Relaxed surfaces of CaHf2N3 (Immm)

Miller indices refer to the conventional cell with roughly a = 3.4 Å, b = 4.4 Å, c = 11.2 Å. A slab's termination, or an adsorbate's site, needn't be the most stable one. Unless it was free, the lattice is the bulk crystal's, which may come from another functional.

A (001) slab (4 Ca, 8 Hf and 12 N atoms), relaxed in r2SCAN:
24
Lattice="4.4048 0 0 0 6.9501 0 0 0 26.0297" pbc="T T F"
Ca 0 0.001 7.611
N 2.202 0.001 8.138
Hf 2.202 1.565 9.547
Hf 2.202 5.385 9.546
N 0 1.696 9.659
N 0 5.254 9.659
N 2.202 3.475 10.7
N 2.202 0.001 10.948
Hf 0 3.476 10.893
Hf 0 -0.001 11.033
N 0 0 13.015
Ca 2.202 1.753 13.015
N 0 3.475 13.015
Ca 2.202 5.197 13.015
Hf 0 0.001 14.997
Hf 0 3.475 15.137
N 2.202 6.949 15.082
N 2.202 3.476 15.329
N 0 1.696 16.371
N 0 5.254 16.37
Hf 2.202 1.565 16.484
Hf 2.202 5.385 16.483
N 2.202 6.949 17.891
Ca 0 6.949 18.419

A (001) slab with Ca2Hf2N2 beyond the crystal's formula (3 Ca, 4 Hf and 5 N atoms), relaxed in r2SCAN:
12
Lattice="3.4751 0 0 0 4.4048 0 0 0 26.0297" pbc="T T F"
Ca 0 0 7.631
N 1.738 0 9.551
Hf 1.738 2.202 9.624
N 0 2.202 10.834
Hf 0 0 10.976
N 0 0 13.015
Ca 1.738 2.202 13.015
Hf 0 0 15.054
N 0 2.202 15.195
Hf 1.738 2.202 16.406
N 1.738 0 16.479
Ca 0 0 18.399

A (001) slab with Ca2 beyond the crystal's formula (6 Ca, 8 Hf and 12 N atoms), relaxed in r2SCAN:
26
Lattice="3.4751 0 0 0 8.8095 0 0 0 26.0297" pbc="T T F"
Ca 0 4.872 7.556
N 1.738 6.607 7.612
Ca 0 8.342 7.556
Hf 1.738 2.202 9.544
N 1.738 0.005 9.647
N 1.738 4.399 9.647
Hf 1.738 6.607 9.682
N 0 2.202 10.784
N 0 6.607 10.872
Hf 0 0.025 10.97
Hf 0 4.38 10.97
N 0 0 13.015
Ca 1.738 2.202 13.037
N 0 4.405 13.015
Ca 1.738 6.607 12.993
Hf 0 4.43 15.059
Hf 0 8.785 15.059
N 0 2.202 15.158
N 0 6.607 15.246
Hf 1.738 2.202 16.348
N 1.738 4.41 16.383
N 1.738 8.804 16.383
Hf 1.738 6.607 16.486
N 1.738 2.202 18.418
Ca 0 0.467 18.473
Ca 0 3.938 18.473
